Relaxed surfaces of ZnNiAl4O8 (F-43m)

Miller indices refer to the conventional cell with roughly a = 8.2 Å. A slab's termination, or an adsorbate's site, needn't be the most stable one. Unless it was free, the lattice is the bulk crystal's, which may come from another functional.

A (100) slab with H added as an adsorbate (Al32HNi8O64Zn8), relaxed in r2SCAN+U with the first 30 atoms held:
113
Lattice="11.4792 0 0 5.7396 11.3946 0 0 0 22.0667" pbc="T T F"
O 5.732 1.534 6.471
O 11.48 1.696 6.545
O 5.74 4.002 6.546
O 11.469 4.163 6.472
O 5.736 7.349 6.546
O 11.468 7.294 6.478
O 5.735 9.743 6.545
O 11.469 9.799 6.479
O 2.982 1.579 6.735
O 8.512 1.606 6.717
O 2.772 4.091 6.717
O 8.721 4.119 6.736
O 8.711 7.281 6.739
O 14.25 7.283 6.729
O 8.711 9.81 6.738
O 14.25 9.81 6.73
Ni 4.334 0.004 6.758
Zn 7.094 0.012 6.772
Al 10.095 2.829 6.791
Al 12.871 2.818 6.772
Al 4.354 2.87 6.792
Al 7.13 2.877 6.771
Ni 10.073 5.694 6.756
Zn 12.832 5.685 6.775
Al 4.358 8.545 6.774
Al 7.112 8.546 6.761
Al 10.103 8.546 6.798
Al 12.857 8.546 6.775
Zn 11.472 0.003 7.527
Zn 5.729 5.694 7.529
O 1.623 2.821 8.584
O 9.869 2.831 8.626
O 4.103 2.858 8.619
O 7.385 2.863 8.61
O 7.385 8.55 8.58
O 13.108 8.546 8.619
O 15.563 8.544 8.598
O 9.848 8.558 8.637
O 4.092 0.01 8.73
Al 2.834 1.425 8.71
Al 8.636 1.427 8.734
Al 2.882 4.274 8.724
Al 8.601 4.284 8.724
O 9.833 5.705 8.74
Al 8.593 7.116 8.695
Al 14.359 7.093 8.697
Al 8.579 9.982 8.694
Al 14.357 9.971 8.708
O 1.569 0.004 8.779
O 7.375 0.002 8.765
O 4.159 5.684 8.774
O 7.314 5.702 8.767
O 13.114 5.681 8.76
O 15.628 11.384 8.786
Ni 5.745 2.852 9.638
Ni 5.738 8.554 9.605
Ni 11.48 8.558 9.63
Ni 11.495 2.871 9.679
Al 4.284 0.032 10.594
Al 7.16 0.01 10.646
O 2.876 1.279 10.604
O 8.587 1.261 10.633
O 2.858 4.409 10.605
O 8.607 4.453 10.61
O 14.344 6.937 10.581
O 8.597 6.982 10.597
O 8.611 10.15 10.595
O 14.323 10.124 10.648
Al 1.436 0.028 10.717
Al 10.037 0.007 10.697
O 5.754 4.438 10.748
Al 4.284 5.668 10.726
Al 7.163 5.703 10.673
Al 10.037 5.713 10.665
Al 12.914 5.673 10.714
O 5.724 6.979 10.726
O 11.466 6.976 10.734
O 5.738 10.127 10.74
O 5.728 1.25 10.765
O 11.443 1.259 10.759
O 11.421 4.46 10.756
O 11.43 10.163 10.754
Zn 14.372 8.384 11.814
Zn 8.599 8.612 11.783
Zn 2.882 2.894 11.944
Zn 8.649 2.891 11.921
O 1.221 0 12.61
Al 11.501 1.494 12.598
Al 5.798 1.567 12.577
Al 11.501 4.23 12.599
Al 5.721 4.252 12.595
O 4.547 5.71 12.595
O 6.981 5.743 12.633
O 12.662 5.707 12.589
Al 5.663 7.175 12.561
Al 11.541 7.152 12.566
Al 5.81 9.931 12.573
Al 11.431 9.874 12.556
O 10.173 11.383 12.645
O 10.219 5.75 12.655
O 12.609 11.375 12.69
O 15.969 11.367 12.657
O 4.563 2.839 12.848
O 6.963 2.902 12.831
O 12.685 2.855 12.816
O 12.714 8.62 12.843
O 10.302 2.86 12.864
O 6.954 8.485 12.851
O 10.269 8.502 12.855
O 4.519 8.63 12.86
H 3.534 0.02 13.013
Ni 14.313 10.503 13.152
Ni 8.594 6.528 13.258

A (100) slab with H added as an adsorbate (Al32HNi8O64Zn8, net moment 1 μB), relaxed in r2SCAN+U with the first 30 atoms held:
113
Lattice="11.4792 0 0 5.7396 11.3946 0 0 0 22.0667" pbc="T T F"
Ni 8.573 6.692 6.471
Ni 14.311 10.398 6.474
O 6.937 8.445 6.645
O 10.212 8.445 6.627
O 4.472 8.647 6.63
O 12.678 8.648 6.642
O 4.477 2.849 6.655
O 6.88 2.85 6.682
O 10.263 2.848 6.663
O 12.666 2.848 6.676
Al 5.644 1.495 6.91
Al 11.491 1.496 6.909
Al 5.644 4.202 6.908
Al 11.492 4.203 6.911
O 4.522 5.715 6.897
O 6.987 5.744 6.876
O 10.157 5.743 6.865
O 12.623 5.714 6.906
Al 5.622 7.149 6.914
Al 11.52 7.149 6.917
Al 5.78 9.943 6.915
Al 11.362 9.943 6.917
O 12.728 11.35 6.876
O 15.897 11.348 6.866
O 6.883 11.377 6.907
O 10.26 11.377 6.895
Zn 2.839 2.849 7.621
Zn 8.578 2.848 7.594
Zn 14.321 8.323 7.698
Zn 8.587 8.769 7.697
O 11.413 1.259 8.742
O 11.413 4.436 8.75
Al 1.405 0.033 8.792
Al 4.264 0.034 8.815
Al 7.125 0.009 8.84
Al 10.024 0.009 8.816
O 5.723 1.252 8.752
O 5.712 4.434 8.75
Al 4.252 5.651 8.788
Al 7.108 5.666 8.807
Al 10.029 5.673 8.805
Al 12.887 5.659 8.79
O 5.684 6.973 8.762
O 8.566 6.988 8.773
O 11.448 6.974 8.761
O 5.704 10.107 8.754
O 11.435 10.116 8.766
O 14.323 10.108 8.789
O 8.581 1.25 8.883
O 2.828 1.275 8.895
O 2.822 4.422 8.92
O 8.575 4.455 8.88
O 14.317 6.916 8.913
O 8.57 10.147 8.958
Ni 5.698 2.835 9.864
Ni 11.468 2.841 9.856
Ni 5.753 8.548 9.897
Ni 11.411 8.552 9.903
O 1.527 0.016 10.718
O 4.075 0.026 10.748
O 4.113 5.713 10.744
O 7.311 5.737 10.702
O 9.831 5.735 10.7
O 13.032 5.717 10.739
Al 8.57 7.129 10.657
O 13.11 11.359 10.725
O 15.618 11.366 10.71
Al 2.821 1.439 10.789
Al 8.608 1.414 10.761
O 7.36 2.865 10.836
Al 2.827 4.304 10.85
Al 8.584 4.284 10.766
Al 14.324 7.091 10.77
Al 14.352 9.968 10.767
O 1.6 2.849 10.912
O 9.822 2.85 10.876
O 4.063 2.876 10.854
O 13.099 8.532 10.854
O 15.563 8.54 10.895
Al 8.556 10.029 10.862
O 7.374 8.506 11.023
O 9.773 8.486 10.962
Zn 11.476 0.051 12.012
Zn 5.699 5.743 12.01
Zn 11.444 5.74 12.001
O 8.475 1.572 12.718
Al 7.075 2.848 12.662
Al 10.087 2.843 12.708
Al 4.29 2.92 12.688
Al 12.848 2.897 12.736
Al 4.372 8.632 12.72
Al 12.776 8.597 12.669
O 8.702 9.96 12.729
Zn 7.086 0.035 12.761
Ni 4.306 0.082 12.77
O 2.953 1.602 12.753
O 8.577 4.037 12.788
O 2.829 4.09 12.77
O 14.304 7.291 12.79
Al 10.025 8.621 12.817
O 14.246 9.741 12.763
O 5.723 4.022 12.881
O 11.426 4.074 12.921
O 11.433 7.449 12.931
Al 7.103 8.62 12.865
O 5.71 1.581 12.993
O 11.464 1.694 12.976
O 5.687 7.4 12.98
O 5.724 9.798 12.995
O 11.465 9.901 13.014
H 14.314 6.396 13.175
Ni 8.543 5.817 13.348
O 8.564 7.652 13.42

A (100) slab with H added as an adsorbate (Al32HNi8O64Zn8, net moment 1 μB), relaxed in r2SCAN+U with the first 30 atoms held:
113
Lattice="11.4792 0 0 5.7396 11.3946 0 0 0 22.0667" pbc="T T F"
Ni 8.573 6.692 6.471
Ni 14.311 10.398 6.474
O 6.937 8.445 6.645
O 10.212 8.445 6.627
O 4.472 8.647 6.63
O 12.678 8.648 6.642
O 4.477 2.849 6.655
O 6.88 2.85 6.682
O 10.263 2.848 6.663
O 12.666 2.848 6.676
Al 5.644 1.495 6.91
Al 11.491 1.496 6.909
Al 5.644 4.202 6.908
Al 11.492 4.203 6.911
O 4.522 5.715 6.897
O 6.987 5.744 6.876
O 10.157 5.743 6.865
O 12.623 5.714 6.906
Al 5.622 7.149 6.914
Al 11.52 7.149 6.917
Al 5.78 9.943 6.915
Al 11.362 9.943 6.917
O 12.728 11.35 6.876
O 15.897 11.348 6.866
O 6.883 11.377 6.907
O 10.26 11.377 6.895
Zn 2.839 2.849 7.621
Zn 8.578 2.848 7.594
Zn 14.321 8.323 7.698
Zn 8.587 8.769 7.697
O 11.411 1.259 8.742
Al 1.407 0.038 8.782
Al 4.262 0.041 8.801
Al 7.123 0.009 8.835
Al 10.025 0.007 8.813
O 5.723 1.255 8.752
O 5.718 4.439 8.753
O 11.405 4.442 8.751
Al 4.254 5.646 8.79
Al 7.12 5.684 8.821
Al 10.018 5.692 8.816
Al 12.883 5.655 8.79
O 5.685 6.97 8.763
O 8.568 6.98 8.794
O 11.447 6.972 8.759
O 5.713 10.11 8.753
O 11.426 10.123 8.759
O 14.321 10.103 8.782
O 8.581 1.247 8.885
O 2.83 1.285 8.895
O 2.821 4.417 8.923
O 8.576 4.451 8.887
O 14.315 6.911 8.915
O 8.575 10.176 8.921
Ni 11.469 2.847 9.85
Ni 5.698 2.839 9.863
Ni 5.715 8.544 9.889
Ni 11.449 8.555 9.876
O 1.534 0.019 10.709
O 4.113 5.701 10.75
O 7.318 5.727 10.727
O 9.83 5.726 10.726
O 13.029 5.705 10.745
O 13.105 11.344 10.714
O 15.615 11.355 10.703
O 4.07 0.023 10.75
Al 2.819 1.435 10.786
Al 8.607 1.402 10.764
O 7.362 2.86 10.842
Al 8.587 4.272 10.754
Al 8.575 7.134 10.764
Al 14.321 7.073 10.774
Al 8.562 10.028 10.803
Al 14.346 9.959 10.761
O 1.596 2.839 10.92
O 9.825 2.842 10.884
O 4.062 2.866 10.858
Al 2.826 4.295 10.856
O 9.797 8.54 10.859
O 13.111 8.517 10.869
O 15.536 8.528 10.895
O 7.368 8.562 10.9
Zn 11.475 0.051 11.987
Zn 5.713 5.709 12.022
Zn 11.433 5.708 12.017
Zn 7.077 0.015 12.745
O 8.464 1.522 12.702
Al 7.073 2.816 12.668
Al 10.095 2.821 12.716
Al 4.287 2.897 12.692
Al 12.85 2.878 12.745
Al 4.366 8.626 12.712
Al 7.092 8.613 12.73
Al 10.062 8.597 12.689
Al 12.791 8.583 12.675
O 8.69 9.874 12.734
Ni 4.289 0.052 12.769
O 2.95 1.578 12.758
O 8.582 3.958 12.846
O 2.831 4.07 12.779
O 14.311 7.276 12.806
O 14.248 9.731 12.775
O 5.72 3.992 12.895
O 11.434 4.05 12.942
O 5.699 7.401 12.936
O 8.571 7.447 12.883
O 11.441 7.437 12.914
O 5.728 9.788 12.945
O 5.699 1.553 12.993
O 11.465 1.671 12.983
O 11.459 9.885 12.978
H 14.319 6.38 13.189
Ni 8.532 5.696 13.456

A (100) slab with H added as an adsorbate (Al32HNi8O64Zn8, net moment 2 μB), relaxed in r2SCAN+U with the first 30 atoms held:
113
Lattice="11.4792 0 0 5.7396 11.3946 0 0 0 22.0667" pbc="T T F"
O 5.732 1.534 6.471
O 11.48 1.696 6.545
O 5.74 4.002 6.546
O 11.469 4.163 6.472
O 5.736 7.349 6.546
O 11.468 7.294 6.478
O 5.735 9.743 6.545
O 11.469 9.799 6.479
O 2.982 1.579 6.735
O 8.512 1.606 6.717
O 2.772 4.091 6.717
O 8.721 4.119 6.736
O 8.711 7.281 6.739
O 14.25 7.283 6.729
O 8.711 9.81 6.738
O 14.25 9.81 6.73
Ni 4.334 0.004 6.758
Zn 7.094 0.012 6.772
Al 10.095 2.829 6.791
Al 12.871 2.818 6.772
Al 4.354 2.87 6.792
Al 7.13 2.877 6.771
Ni 10.073 5.694 6.756
Zn 12.832 5.685 6.775
Al 4.358 8.545 6.774
Al 7.112 8.546 6.761
Al 10.103 8.546 6.798
Al 12.857 8.546 6.775
Zn 11.472 0.003 7.527
Zn 5.729 5.694 7.529
O 1.598 2.799 8.585
O 9.895 2.828 8.623
O 4.09 2.868 8.616
O 7.395 2.865 8.616
O 9.84 8.549 8.636
O 13.112 8.549 8.623
O 15.567 8.543 8.589
O 7.375 8.554 8.59
Al 2.853 1.42 8.712
Al 8.648 1.429 8.732
Al 2.87 4.277 8.727
Al 8.605 4.282 8.729
O 9.83 5.71 8.743
Al 8.583 7.121 8.7
Al 14.356 7.099 8.701
Al 8.602 9.981 8.704
Al 14.36 9.973 8.705
O 4.086 0.01 8.768
O 7.402 0.008 8.766
O 4.154 5.687 8.78
O 7.314 5.704 8.768
O 13.108 5.686 8.761
O 7.31 11.39 8.758
O 15.652 11.383 8.784
Ni 5.745 2.854 9.633
Ni 5.736 8.555 9.616
Ni 11.479 8.566 9.626
Ni 11.509 2.899 9.709
Al 1.447 0.025 10.626
O 2.841 1.284 10.608
O 8.633 1.265 10.633
O 2.838 4.416 10.607
O 8.605 4.459 10.617
O 8.592 6.979 10.613
O 14.347 6.953 10.589
O 8.587 10.143 10.606
O 14.372 10.128 10.64
Al 4.291 0.032 10.698
Al 7.17 0.016 10.666
Al 10.052 0.003 10.67
O 5.76 1.268 10.737
O 5.755 4.443 10.743
Al 4.277 5.673 10.726
Al 7.157 5.701 10.668
Al 10.037 5.736 10.656
Al 12.914 5.702 10.726
O 5.739 6.982 10.735
O 11.467 6.989 10.736
O 11.474 10.155 10.728
O 11.478 1.242 10.777
O 11.414 4.493 10.776
O 5.778 10.142 10.769
Zn 14.316 8.419 11.827
Zn 8.611 8.603 11.824
Zn 2.849 2.892 11.938
Zn 8.561 2.885 11.917
O 4.501 0.012 12.594
Al 5.701 1.494 12.583
Al 11.406 1.578 12.585
Al 5.684 4.217 12.589
Al 11.485 4.279 12.614
O 4.533 5.703 12.586
O 12.663 5.733 12.6
Al 5.652 7.156 12.569
Al 11.543 7.202 12.572
Al 5.776 9.861 12.571
Al 11.398 9.95 12.559
O 12.709 11.387 12.644
O 6.956 5.728 12.659
O 10.238 5.763 12.684
O 7.037 11.383 12.654
O 16.085 11.377 12.703
O 4.513 2.848 12.827
O 6.899 2.862 12.847
O 10.242 2.916 12.843
O 12.64 2.856 12.834
O 10.265 8.517 12.841
O 6.934 8.493 12.864
O 4.496 8.608 12.852
O 12.687 8.646 12.857
H 2.198 0.012 13.021
Ni 14.363 10.584 13.185
Ni 8.587 6.365 13.295

A (100) slab with H added as an adsorbate (Al32HNi8O64Zn8, net moment 1 μB), relaxed in r2SCAN+U with the first 30 atoms held:
113
Lattice="11.4792 0 0 5.7396 11.3946 0 0 0 22.0667" pbc="T T F"
O 5.732 1.534 6.471
O 11.48 1.696 6.545
O 5.74 4.002 6.546
O 11.469 4.163 6.472
O 5.736 7.349 6.546
O 11.468 7.294 6.478
O 5.735 9.743 6.545
O 11.469 9.799 6.479
O 2.982 1.579 6.735
O 8.512 1.606 6.717
O 2.772 4.091 6.717
O 8.721 4.119 6.736
O 8.711 7.281 6.739
O 14.25 7.283 6.729
O 8.711 9.81 6.738
O 14.25 9.81 6.73
Ni 4.334 0.004 6.758
Zn 7.094 0.012 6.772
Al 10.095 2.829 6.791
Al 12.871 2.818 6.772
Al 4.354 2.87 6.792
Al 7.13 2.877 6.771
Ni 10.073 5.694 6.756
Zn 12.832 5.685 6.775
Al 4.358 8.545 6.774
Al 7.112 8.546 6.761
Al 10.103 8.546 6.798
Al 12.857 8.546 6.775
Zn 11.472 0.003 7.527
Zn 5.729 5.694 7.529
O 1.633 2.839 8.595
O 9.852 2.825 8.621
O 4.102 2.875 8.616
O 7.366 2.851 8.608
O 7.39 8.548 8.573
O 9.866 8.544 8.64
O 15.579 8.544 8.606
O 13.105 8.55 8.619
O 4.097 0.009 8.733
Al 2.851 1.427 8.701
Al 8.627 1.421 8.714
Al 2.883 4.291 8.743
Al 8.577 4.267 8.703
O 9.834 5.681 8.72
Al 8.595 7.124 8.706
Al 14.36 7.112 8.74
Al 8.6 9.968 8.722
Al 14.361 9.967 8.707
O 1.568 0.009 8.757
O 7.382 0.004 8.755
O 9.893 0.001 8.77
O 4.154 5.698 8.809
O 7.314 5.693 8.759
O 13.11 5.7 8.789
Ni 11.487 2.849 9.643
Ni 5.752 8.548 9.623
Ni 5.737 2.846 9.651
Ni 11.484 8.508 9.66
Al 1.427 0.029 10.64
Al 4.292 0.013 10.625
O 2.866 1.295 10.582
O 8.597 1.254 10.622
O 2.853 4.433 10.649
O 8.608 4.392 10.585
Al 10.025 5.646 10.577
O 8.619 6.917 10.579
O 14.343 10.132 10.625
O 8.591 10.177 10.601
Al 12.903 11.385 10.631
Al 7.173 5.685 10.661
Al 12.913 5.696 10.741
O 5.724 6.974 10.733
O 14.324 6.972 10.661
O 5.702 10.14 10.733
O 11.478 10.139 10.724
Al 15.768 11.392 10.664
O 5.739 1.242 10.761
O 11.451 1.253 10.763
O 5.77 4.433 10.768
O 11.439 4.43 10.758
Al 4.283 5.702 10.766
O 11.396 6.926 10.79
Zn 2.888 2.836 11.904
Zn 8.61 2.822 11.904
Zn 14.387 8.549 11.946
Ni 8.573 7.363 12.506
Al 11.447 9.906 12.546
Al 5.72 1.5 12.588
Al 11.51 1.477 12.594
Al 11.547 4.147 12.574
Al 5.702 4.193 12.592
O 4.635 5.679 12.647
O 10.015 5.673 12.637
O 7.143 5.895 12.581
Al 5.744 7.149 12.571
Al 11.536 7.214 12.588
Al 5.756 9.907 12.554
O 7.007 11.33 12.586
O 10.165 11.27 12.595
O 6.854 0.012 12.714
O 10.327 0.003 12.712
O 12.518 5.691 12.667
Zn 8.584 10.056 12.677
O 4.534 2.812 12.846
O 12.705 2.8 12.83
O 6.934 2.875 12.846
O 10.299 2.86 12.85
O 4.623 8.544 12.839
O 12.651 8.587 12.805
O 10.2 8.496 12.901
O 7.08 8.624 12.888
H 9.227 5.282 13.047
Ni 8.592 0.004 13.336

A (100) slab with H added as an adsorbate (Al32HNi8O64Zn8, net moment 1 μB), relaxed in r2SCAN+U with the first 30 atoms held:
113
Lattice="11.4792 0 0 5.7396 11.3946 0 0 0 22.0667" pbc="T T F"
O 5.732 1.534 6.471
O 11.48 1.696 6.545
O 5.74 4.002 6.546
O 11.469 4.163 6.472
O 5.736 7.349 6.546
O 11.468 7.294 6.478
O 5.735 9.743 6.545
O 11.469 9.799 6.479
O 2.982 1.579 6.735
O 8.512 1.606 6.717
O 2.772 4.091 6.717
O 8.721 4.119 6.736
O 8.711 7.281 6.739
O 14.25 7.283 6.729
O 8.711 9.81 6.738
O 14.25 9.81 6.73
Ni 4.334 0.004 6.758
Zn 7.094 0.012 6.772
Al 10.095 2.829 6.791
Al 12.871 2.818 6.772
Al 4.354 2.87 6.792
Al 7.13 2.877 6.771
Ni 10.073 5.694 6.756
Zn 12.832 5.685 6.775
Al 4.358 8.545 6.774
Al 7.112 8.546 6.761
Al 10.103 8.546 6.798
Al 12.857 8.546 6.775
Zn 11.472 0.003 7.527
Zn 5.729 5.694 7.529
O 1.58 2.812 8.604
O 9.896 2.837 8.612
O 4.082 2.858 8.623
O 7.392 2.874 8.608
O 7.383 8.544 8.593
O 9.86 8.549 8.647
O 15.562 8.541 8.582
O 13.098 8.551 8.61
O 7.377 0.025 8.731
Al 2.829 1.4 8.735
Al 8.655 1.433 8.701
Al 2.856 4.265 8.71
Al 8.607 4.282 8.71
O 9.833 5.707 8.744
O 13.105 5.697 8.748
Al 8.592 7.13 8.708
Al 14.351 7.122 8.715
Al 8.595 9.976 8.734
Al 14.357 9.968 8.699
O 4.152 5.683 8.755
O 7.318 5.695 8.769
O 7.316 11.376 8.801
O 9.838 11.393 8.766
O 15.632 11.391 8.75
Ni 5.739 2.856 9.612
Ni 5.731 8.533 9.604
Ni 11.48 2.864 9.737
Ni 11.493 8.588 9.659
Al 7.183 0.05 10.579
O 2.872 1.26 10.637
O 8.6 1.302 10.587
O 2.841 4.414 10.584
O 8.614 4.448 10.618
Al 4.288 5.679 10.639
Al 10.037 5.738 10.629
Al 12.909 5.717 10.645
O 14.352 6.932 10.599
O 8.597 6.964 10.627
O 14.33 10.168 10.572
Al 15.779 11.382 10.647
O 11.45 1.214 10.731
Al 7.172 5.698 10.656
O 5.76 6.949 10.727
O 11.437 6.989 10.75
O 5.74 10.09 10.727
O 8.627 10.118 10.652
Al 10.03 11.388 10.716
O 5.746 1.277 10.75
O 5.737 4.442 10.757
O 11.459 4.524 10.773
O 11.52 10.176 10.787
Al 7.186 11.372 10.754
Zn 2.787 2.871 11.873
Zn 8.553 2.867 11.902
Zn 8.583 8.553 11.95
Al 5.529 1.612 12.539
Al 5.711 7.194 12.546
Ni 14.393 9.759 12.521
O 1.117 0.008 12.628
Al 11.462 1.459 12.573
Al 5.664 4.248 12.592
Al 11.461 4.203 12.594
O 4.453 5.784 12.585
O 12.783 5.834 12.596
Al 11.495 7.201 12.575
Al 5.745 9.937 12.566
Al 11.429 9.906 12.6
O 15.85 11.229 12.576
O 12.969 11.269 12.615
O 4.681 0.034 12.677
O 6.874 5.686 12.704
Zn 14.353 7.075 12.68
O 6.849 2.805 12.844
O 10.247 2.816 12.796
O 12.627 2.867 12.819
O 4.43 2.961 12.832
O 10.352 5.699 12.769
O 6.864 8.539 12.83
O 10.303 8.537 12.833
O 4.408 8.489 12.892
O 12.756 8.585 12.903
H 7.777 0.455 13.16
Ni 8.603 5.697 13.348

A (100) slab with H added as an adsorbate (Al32HNi8O64Zn8, net moment 1 μB), relaxed in r2SCAN+U with the first 30 atoms held:
113
Lattice="11.4792 0 0 5.7396 11.3946 0 0 0 22.0667" pbc="T T F"
O 5.732 1.534 6.471
O 11.48 1.696 6.545
O 5.74 4.002 6.546
O 11.469 4.163 6.472
O 5.736 7.349 6.546
O 11.468 7.294 6.478
O 5.735 9.743 6.545
O 11.469 9.799 6.479
O 2.982 1.579 6.735
O 8.512 1.606 6.717
O 2.772 4.091 6.717
O 8.721 4.119 6.736
O 8.711 7.281 6.739
O 14.25 7.283 6.729
O 8.711 9.81 6.738
O 14.25 9.81 6.73
Ni 4.334 0.004 6.758
Zn 7.094 0.012 6.772
Al 10.095 2.829 6.791
Al 12.871 2.818 6.772
Al 4.354 2.87 6.792
Al 7.13 2.877 6.771
Ni 10.073 5.694 6.756
Zn 12.832 5.685 6.775
Al 4.358 8.545 6.774
Al 7.112 8.546 6.761
Al 10.103 8.546 6.798
Al 12.857 8.546 6.775
Zn 11.472 0.003 7.527
Zn 5.729 5.694 7.529
O 1.578 2.811 8.603
O 9.901 2.837 8.61
O 4.079 2.857 8.624
O 7.396 2.875 8.607
O 7.385 8.544 8.592
O 9.857 8.55 8.647
O 13.099 8.548 8.612
O 15.561 8.542 8.587
O 7.377 0.026 8.727
Al 2.825 1.399 8.738
Al 8.657 1.433 8.699
Al 2.856 4.263 8.713
Al 8.61 4.282 8.707
O 9.838 5.708 8.741
Al 8.592 7.13 8.705
Al 14.352 7.121 8.717
Al 8.595 9.978 8.737
Al 14.354 9.968 8.702
O 4.092 0 8.768
O 4.15 5.682 8.752
O 7.321 5.696 8.765
O 13.103 5.695 8.752
O 7.308 11.375 8.804
O 15.63 11.387 8.754
Ni 5.739 2.852 9.608
Ni 5.731 8.539 9.602
Ni 11.483 2.871 9.738
Ni 11.492 8.588 9.656
Al 7.17 0.058 10.57
O 2.857 1.259 10.641
O 8.605 1.307 10.58
O 2.844 4.41 10.59
O 8.625 4.453 10.613
Al 4.293 5.67 10.636
Al 10.041 5.741 10.622
Al 12.915 5.72 10.647
O 14.355 6.929 10.601
O 8.597 6.965 10.622
O 14.309 10.172 10.579
Al 4.282 0.009 10.73
O 11.443 1.222 10.742
O 5.745 1.277 10.741
O 5.742 4.44 10.745
Al 7.174 5.698 10.654
O 5.753 6.951 10.72
O 5.721 10.094 10.734
O 8.615 10.12 10.657
Al 15.766 11.388 10.655
O 11.462 4.528 10.787
O 11.44 6.99 10.753
O 11.512 10.175 10.782
Al 7.174 11.369 10.755
Zn 2.843 2.86 11.896
Zn 8.583 2.882 11.893
Zn 8.548 8.549 11.941
Al 5.705 7.183 12.541
Ni 14.357 9.739 12.514
O 1.084 0.009 12.642
O 7.182 0.053 12.618
Al 11.498 1.491 12.573
Al 5.651 1.554 12.563
Al 5.689 4.223 12.579
Al 11.477 4.212 12.604
O 4.463 5.759 12.58
O 12.793 5.857 12.605
Al 11.486 7.203 12.579
Al 5.71 9.937 12.572
Al 11.374 9.883 12.583
O 15.795 11.2 12.579
O 4.675 0.019 12.665
O 6.884 5.693 12.682
Zn 14.369 7.054 12.687
O 6.902 2.842 12.835
O 10.271 2.817 12.808
O 4.496 2.902 12.83
O 12.661 2.887 12.818
O 10.365 5.697 12.79
O 6.833 8.543 12.835
O 10.267 8.513 12.825
O 4.373 8.464 12.892
O 12.718 8.628 12.91
H 7.979 0.451 13.006
Ni 8.608 5.706 13.342

A (100) slab with H added as an adsorbate (Al32HNi8O64Zn8, net moment 1 μB), relaxed in r2SCAN+U with the first 30 atoms held:
113
Lattice="11.4792 0 0 5.7396 11.3946 0 0 0 22.0667" pbc="T T F"
O 5.732 1.534 6.471
O 11.48 1.696 6.545
O 5.74 4.002 6.546
O 11.469 4.163 6.472
O 5.736 7.349 6.546
O 11.468 7.294 6.478
O 5.735 9.743 6.545
O 11.469 9.799 6.479
O 2.982 1.579 6.735
O 8.512 1.606 6.717
O 2.772 4.091 6.717
O 8.721 4.119 6.736
O 8.711 7.281 6.739
O 14.25 7.283 6.729
O 8.711 9.81 6.738
O 14.25 9.81 6.73
Ni 4.334 0.004 6.758
Zn 7.094 0.012 6.772
Al 10.095 2.829 6.791
Al 12.871 2.818 6.772
Al 4.354 2.87 6.792
Al 7.13 2.877 6.771
Ni 10.073 5.694 6.756
Zn 12.832 5.685 6.775
Al 4.358 8.545 6.774
Al 7.112 8.546 6.761
Al 10.103 8.546 6.798
Al 12.857 8.546 6.775
Zn 11.472 0.003 7.527
Zn 5.729 5.694 7.529
O 1.624 2.827 8.583
O 9.871 2.825 8.627
O 4.101 2.872 8.614
O 7.386 2.857 8.608
O 9.84 8.546 8.644
O 13.109 8.548 8.617
O 15.571 8.545 8.596
O 7.382 8.552 8.594
O 1.562 0.016 8.743
O 4.091 0.021 8.729
Al 2.857 1.437 8.703
Al 8.636 1.419 8.737
Al 2.881 4.287 8.726
Al 8.595 4.271 8.721
O 9.819 5.705 8.747
Al 8.586 7.116 8.702
Al 14.355 7.107 8.734
Al 8.597 9.996 8.661
Al 14.357 9.965 8.715
O 7.393 0.001 8.766
O 4.156 5.694 8.79
O 7.316 5.706 8.773
O 13.114 5.691 8.766
O 15.65 11.382 8.786
Ni 5.744 2.829 9.634
Ni 5.732 8.534 9.625
Ni 11.486 8.529 9.635
Ni 11.5 2.843 9.672
O 8.583 10.191 10.526
Al 1.431 0.042 10.616
O 8.62 1.244 10.64
O 2.842 1.291 10.587
O 2.845 4.414 10.61
O 8.596 4.425 10.6
Al 10.045 5.665 10.644
O 14.338 6.969 10.632
O 14.362 10.113 10.632
Al 4.293 0.038 10.672
O 5.747 1.24 10.738
O 5.743 4.413 10.744
Al 4.264 5.675 10.744
Al 7.141 5.653 10.665
Al 12.92 5.688 10.728
O 5.741 6.948 10.728
O 11.442 6.934 10.717
O 8.59 6.953 10.681
O 11.448 10.127 10.729
Al 12.905 11.375 10.672
Al 15.776 11.367 10.675
O 11.453 1.228 10.798
O 11.425 4.423 10.752
O 5.77 10.127 10.781
Zn 8.61 8.754 11.687
Zn 2.841 2.897 11.936
Zn 8.559 2.866 11.942
Zn 14.318 8.513 11.971
Al 5.668 1.457 12.587
Al 11.424 1.554 12.607
Al 5.687 4.177 12.587
Al 11.467 4.234 12.599
O 4.56 5.654 12.603
O 7.011 5.712 12.634
O 10.179 5.719 12.637
O 12.626 5.677 12.597
Al 5.676 7.099 12.563
Al 11.505 7.13 12.55
Al 5.794 9.816 12.593
Al 11.372 9.897 12.564
O 7.105 11.326 12.613
O 10.183 11.347 12.572
O 12.631 11.37 12.677
O 4.5 2.813 12.83
O 6.884 2.824 12.842
O 12.646 2.829 12.847
O 7.026 8.424 12.849
O 10.151 8.412 12.84
O 4.581 8.521 12.832
O 12.58 8.56 12.815
O 16.174 11.364 12.793
O 10.243 2.882 12.852
Ni 8.597 6.748 12.968
H 8.019 11.359 12.954
Ni 14.376 11.329 13.301
